Relaxed point defects in Hg2CdSe3 (Cc)

Each is one defect in a periodic cell, named by the atoms that it adds and removes. Nearby atoms may have rearranged, and its site needn't be the most stable one. Unless it was free, the lattice is the bulk crystal's, which may come from another functional.

Na in place of one Hg atom (Cd8Hg15NaSe24, charge +1), loosely relaxed in r2SCAN+rVV10:
48
Lattice="6.264 -6.5013 -7.0824 6.264 6.5013 -7.0824 8.7494 -6.5013 7.0808" pbc="T T T"
Hg 11.165 -1.024 -10.476
Se 10.118 1.286 -9.879
Se 10.092 -3.305 -9.714
Se 13.775 -1.012 -9.727
Hg 16.877 -3.224 -7.499
Hg 10.055 1.328 -7.288
Hg 13.841 -5.389 -7.05
Cd 13.87 -1.066 -7.088
Hg 10.081 -3.244 -7.034
Cd 6.556 -1.059 -6.968
Hg 6.48 -5.544 -6.913
Se 9.049 -5.55 -6.279
Se 9.074 -0.942 -6.27
Se 12.627 -3.217 -6.175
Se 12.552 1.046 -6.19
Se 8.735 3.309 -6.208
Se 16.364 -5.402 -6.045
Se 5.815 -3.259 -5.566
Cd 8.668 -5.358 -3.684
Hg 8.648 -1.209 -3.647
Hg 8.578 3.251 -3.566
Hg 12.37 -7.393 -3.472
Se 6.965 -3.271 -3.453
Hg 12.592 -3.223 -3.499
Cd 12.41 0.913 -3.539
Cd 4.997 0.994 -3.489
Hg 16.331 -9.719 -3.418
Cd 16.308 -5.577 -3.269
Se 11.249 -9.775 -2.868
Se 15.107 -3.244 -2.686
Se 3.906 -1.267 -2.718
Se 11.117 -5.279 -2.597
Se 11.132 -1.169 -2.607
Se 7.525 1.017 -2.635
Se 14.905 -7.653 -2.515
Cd 3.929 -1.246 -0.112
Hg 14.923 -3.278 -0.032
Cd 11.319 -1.012 0.019
Hg 11.331 -5.607 0.053
Hg 7.697 -3.304 0.713
Se 13.847 -5.502 0.928
Se 6.364 -1.086 0.929
Se 10.249 -3.274 0.961
Se 13.791 -1.095 0.953
Se 10.045 -7.655 1.094
Na 11.888 -9.659 2.468
Hg 10.119 -7.342 4.127
Se 8.604 -5.294 4.572

Na in place of one Hg atom (Cd16Hg31NaSe48, charge -1), relaxed in r2SCAN+rVV10:
96
Lattice="-15.0134 0 0.0016 -7.5067 13.0025 0.0008 5.0213 0 -14.164" pbc="T T T"
Hg -10.011 1.137 -14.158
Hg -2.448 1.101 -14.153
Hg 1.355 3.261 -14.156
Cd -2.492 5.41 -14.153
Cd -13.748 11.915 -14.158
Hg -6.277 3.248 -14.122
Hg -13.731 7.53 -14.134
Hg -6.235 7.574 -14.147
Hg -9.98 9.743 -14.137
Hg -2.464 9.768 -14.143
Cd -6.22 11.953 -14.149
Se -11.197 3.302 -13.308
Se -3.749 3.261 -13.273
Se -7.515 5.434 -13.254
Se -0.009 5.388 -13.259
Se -3.724 7.576 -13.269
Se -14.969 9.746 -13.272
Se -7.466 9.783 -13.279
Se -11.249 11.93 -13.293
Se -3.731 11.927 -13.268
Se -7.493 1.048 -13.248
Se 0.037 1.094 -13.246
Se -11.225 7.569 -13.247
Cd -0.021 1.039 -10.597
Cd -7.445 1.081 -10.602
Na -11.276 3.265 -10.601
Hg -3.723 3.281 -10.614
Hg -7.498 5.356 -10.572
Hg 0.123 5.451 -10.585
Cd -11.268 7.613 -10.596
Cd -3.725 7.565 -10.638
Hg -7.457 9.734 -10.622
Hg -15.026 9.781 -10.611
Hg -11.217 11.928 -10.645
Hg -3.78 11.956 -10.59
Se -1.211 3.258 -9.761
Se -8.752 7.582 -9.751
Se -4.959 1.09 -9.731
Se 2.44 1.052 -9.735
Se -8.706 3.199 -9.748
Se -4.979 5.444 -9.708
Se -12.468 5.504 -9.655
Se -1.249 7.591 -9.746
Se -4.96 9.716 -9.737
Se -12.507 9.78 -9.746
Se -8.745 11.889 -9.698
Se -16.261 11.952 -9.711
Hg -12.503 1.043 -7.132
Hg -4.982 1.1 -7.075
Hg -8.725 3.221 -7.146
Hg -1.189 3.245 -7.116
Cd -4.986 5.416 -7.071
Cd -12.525 5.464 -7.055
Hg -8.757 7.545 -7.101
Hg -16.25 7.578 -7.094
Hg -4.992 9.729 -7.088
Hg -12.486 9.761 -7.1
Cd -16.272 11.95 -7.073
Cd -8.751 11.919 -7.06
Se -10.012 1.084 -6.155
Se -2.474 1.082 -6.18
Se -13.718 3.256 -6.192
Se -6.238 3.269 -6.178
Se -10.014 5.386 -6.194
Se -2.493 5.404 -6.203
Se -13.76 7.616 -6.155
Se -6.251 7.559 -6.171
Se -9.988 9.75 -6.191
Se -17.496 9.768 -6.194
Se -13.77 11.928 -6.201
Se -6.261 11.89 -6.183
Cd -10.022 1.095 -3.522
Cd -2.486 1.094 -3.544
Hg -13.754 3.242 -3.542
Hg -6.251 3.263 -3.528
Hg -10.005 5.423 -3.549
Hg -2.487 5.414 -3.543
Cd -13.747 7.632 -3.527
Cd -6.239 7.571 -3.537
Hg -17.499 9.748 -3.544
Hg -9.992 9.771 -3.539
Hg -13.739 11.948 -3.55
Hg -6.239 11.898 -3.534
Se 0.002 1.07 -2.662
Se -3.746 3.24 -2.657
Se -14.984 5.457 -2.68
Se -7.526 1.096 -2.648
Se -11.255 3.252 -2.623
Se -7.505 5.437 -2.624
Se -11.26 7.601 -2.645
Se -3.754 7.584 -2.642
Se -7.491 9.723 -2.64
Se -14.999 9.775 -2.635
Se -18.75 11.927 -2.628
Se -11.243 11.949 -2.628
Cd -15.01 5.424 -0.054

One interstitial Cu atom (Cd8CuHg16Se24), relaxed in r2SCAN+rVV10 with the lattice free:
49
Lattice="6.2032 -6.5489 -7.1478 6.2868 6.5531 -7.0777 27.5291 0.1005 -14.164" pbc="T T T"
Cd 35.037 1.177 -24.939
Se 33.801 -0.927 -23.889
Hg 33.596 3.156 -21.41
Hg 29.986 1.158 -21.261
Hg 29.913 -3.175 -21.241
Cd 33.687 -1.12 -21.25
Se 28.678 -0.987 -20.378
Se 28.878 3.414 -20.363
Se 32.645 5.468 -20.433
Se 32.436 -3.241 -20.324
Se 32.497 1.063 -20.3
Hg 25.025 -3.235 -17.75
Hg 28.759 -0.912 -17.714
Cd 25.092 1.237 -17.671
Hg 28.785 3.436 -17.708
Hg 21.361 -0.842 -17.503
Se 27.572 -3.191 -16.929
Se 19.997 1.294 -16.865
Se 23.89 -0.974 -16.835
Se 27.57 1.261 -16.766
Se 23.832 3.386 -16.773
Hg 20.091 -3.127 -14.172
Cd 23.849 -0.984 -14.182
Hg 19.96 1.177 -14.204
Hg 16.27 3.184 -14.201
Cd 19.995 5.496 -14.177
Cd 16.238 -1.086 -14.143
Cu 16.83 -4.348 -13.333
Se 14.891 -3.204 -13.318
Se 18.745 -1.006 -13.278
Se 22.497 1.125 -13.336
Se 18.758 3.367 -13.266
Se 18.852 -5.338 -13.249
Se 15.017 1.076 -13.225
Hg 11.322 -1.147 -10.78
Hg 15.076 -3.08 -10.659
Hg 18.807 -0.994 -10.607
Cd 15.049 1.205 -10.586
Hg 11.427 3.579 -10.603
Se 10.078 1.176 -10.03
Se 9.986 -3.214 -9.77
Se 13.762 -0.947 -9.725
Se 17.539 1.181 -9.698
Se 13.893 3.418 -9.701
Hg 9.537 0.361 -7.725
Hg 6.241 -5.465 -7.084
Se 8.627 -1.256 -6.044
Cd 5.002 1.156 -3.489
Se 3.727 -0.977 -2.571

One interstitial H atom (Cd8HHg16Se24, charge +1), relaxed in r2SCAN+rVV10:
49
Lattice="6.264 -6.5013 -7.0824 6.264 6.5013 -7.0824 8.7494 -6.5013 7.0808" pbc="T T T"
Hg 15.014 -3.244 -10.589
Hg 11.283 -1.141 -10.65
Se 13.788 -1.057 -9.751
Se 10.07 -3.284 -9.72
Se 10.072 1.052 -9.717
Cd 13.844 -1.121 -7.125
Hg 13.837 -5.386 -7.004
Hg 10.083 -3.316 -7.046
Hg 9.969 1.147 -7.022
Se 8.774 -1.115 -6.312
Se 8.767 -5.455 -6.241
Se 16.345 -5.426 -6.185
Se 12.569 -3.224 -6.18
Se 12.499 0.954 -6.187
Se 8.747 3.295 -6.187
Hg 4.454 -3.219 -3.758
Hg 8.752 -0.892 -3.719
Cd 8.788 -5.47 -3.627
Cd 5.048 1.113 -3.615
Hg 16.32 -9.723 -3.492
Hg 12.485 -7.576 -3.484
Cd 16.315 -5.458 -3.543
Hg 12.527 -3.239 -3.501
Cd 12.543 1.04 -3.54
Se 11.288 -9.797 -2.71
Se 15.023 -7.57 -2.674
Se 11.257 -5.407 -2.653
Se 15.063 -3.296 -2.686
Se 11.244 -1.071 -2.678
Se 3.762 -0.995 -2.653
Se 7.49 1.109 -2.614
Se 7.761 -3.219 -2.52
H 9.121 -3.181 -1.939
Hg 11.278 -9.758 -0.066
Hg 14.988 -12.01 0.015
Cd 15.012 -7.538 -0.043
Hg 11.178 -5.417 0.024
Hg 14.994 -3.284 -0.031
Cd 3.77 -1.11 -0.013
Cd 11.232 -1.094 -0.044
Hg 7.383 -3.287 0.398
Se 13.832 -9.743 0.82
Se 10.038 -7.625 0.902
Se 13.736 -5.435 0.85
Se 10 -3.225 0.916
Se 13.72 -1.135 0.859
Se 6.237 -1.019 0.906
Hg 9.928 -7.559 3.58
Se 8.755 -5.375 4.431

One interstitial H atom (Cd8HHg16Se24, charge -1), loosely relaxed in r2SCAN+rVV10:
49
Lattice="6.264 -6.5013 -7.0824 6.264 6.5013 -7.0824 8.7494 -6.5013 7.0808" pbc="T T T"
Hg 15.286 -2.73 -10.8
Hg 11.092 -1.093 -10.567
Se 9.998 -3.342 -9.753
Se 9.981 1.155 -9.758
Se 13.538 -1.024 -9.563
Hg 13.719 -5.399 -7.253
Hg 10.004 -3.244 -7.066
Cd 6.298 -1.087 -7.104
Hg 9.958 1.024 -7.069
Hg 17.487 -3.278 -6.986
Cd 13.676 -1.075 -6.957
Se 8.721 3.233 -6.368
Se 8.725 -5.435 -6.322
Se 16.231 -5.467 -6.212
Se 12.507 -3.288 -6.15
Se 12.483 1.128 -6.154
Se 8.75 -1.115 -6.128
H 9.802 -7.603 -4.272
Cd 8.955 -5.82 -3.698
Cd 16.255 -5.371 -3.581
Hg 12.553 -7.614 -3.542
Hg 5.182 -3.279 -3.472
Hg 12.473 -3.224 -3.467
Cd 12.53 1.049 -3.518
Cd 5.187 1.13 -3.543
Hg 8.573 -1.048 -3.385
Se 7.717 -3.46 -2.754
Se 7.711 1.371 -2.799
Se 15.089 -7.549 -2.659
Se 15.031 -3.226 -2.683
Se 11.207 -1.055 -2.66
Se 3.94 -1.05 -2.673
Se 11.422 -9.799 -2.552
Se 11.355 -5.432 -2.588
Hg 7.487 -3.268 -0.11
Hg 14.917 -11.883 0.003
Hg 14.923 -3.3 -0.008
Cd 3.769 -1.099 -0.009
Cd 11.279 -1.08 -0.024
Hg 11.185 -5.42 0.074
Se 6.298 -1.077 0.833
Se 13.77 -9.7 0.92
Se 9.955 -7.601 0.921
Se 13.746 -5.477 0.896
Se 9.995 -3.21 0.884
Se 13.746 -1.094 0.9
Hg 10.16 -7.61 3.607
Hg 9.95 -3.283 3.56
Se 8.774 -5.484 4.411
